Relaxed crystal structures

CdIn2F4 (I4/mmm), relaxed in rev-vdW-DF2:
{"group": "I4/mmm", "cell": {"a": 3.907, "c": 15.797}, "sites": [["Cd", "2a", 0, 0, 0], ["In", "4e", 0, 0, 0.3239], ["F", "8g", 0, 0.5, 0.0856]]}

CaIn2F4 (I4/mmm), relaxed in rev-vdW-DF2:
{"group": "I4/mmm", "cell": {"a": 3.927, "c": 15.89}, "sites": [["Ca", "2a", 0, 0, 0], ["In", "4e", 0, 0, 0.3239], ["F", "8g", 0, 0.5, 0.0848]]}

LaI4 (P-1), relaxed in rev-vdW-DF2:
{"group": "P-1", "cell": {"a": 7.74, "b": 8.35, "c": 8.108, "alpha": 68.02, "beta": 69.89, "gamma": 62.74}, "sites": [["La", "2i", 0.1495, 0.1986, 0.0035], ["I", "2i", 0.0918, 0.5827, 0.6732], ["I", "2i", 0.1593, -0.0026, 0.7403], ["I", "2i", 0.3218, 0.4694, 0.118], ["I", "2i", 0.4163, 0.8567, 0.2597]]}

SmHI2 (P63/mmc), relaxed in rev-vdW-DF2:
{"group": "P6_3/mmc", "cell": {"a": 4.048, "c": 15.437}, "sites": [["Sm", "2b", 0, 0, 0.25], ["H", "2c", "1/3", "2/3", 0.25], ["I", "4f", "1/3", "2/3", 0.611]]}
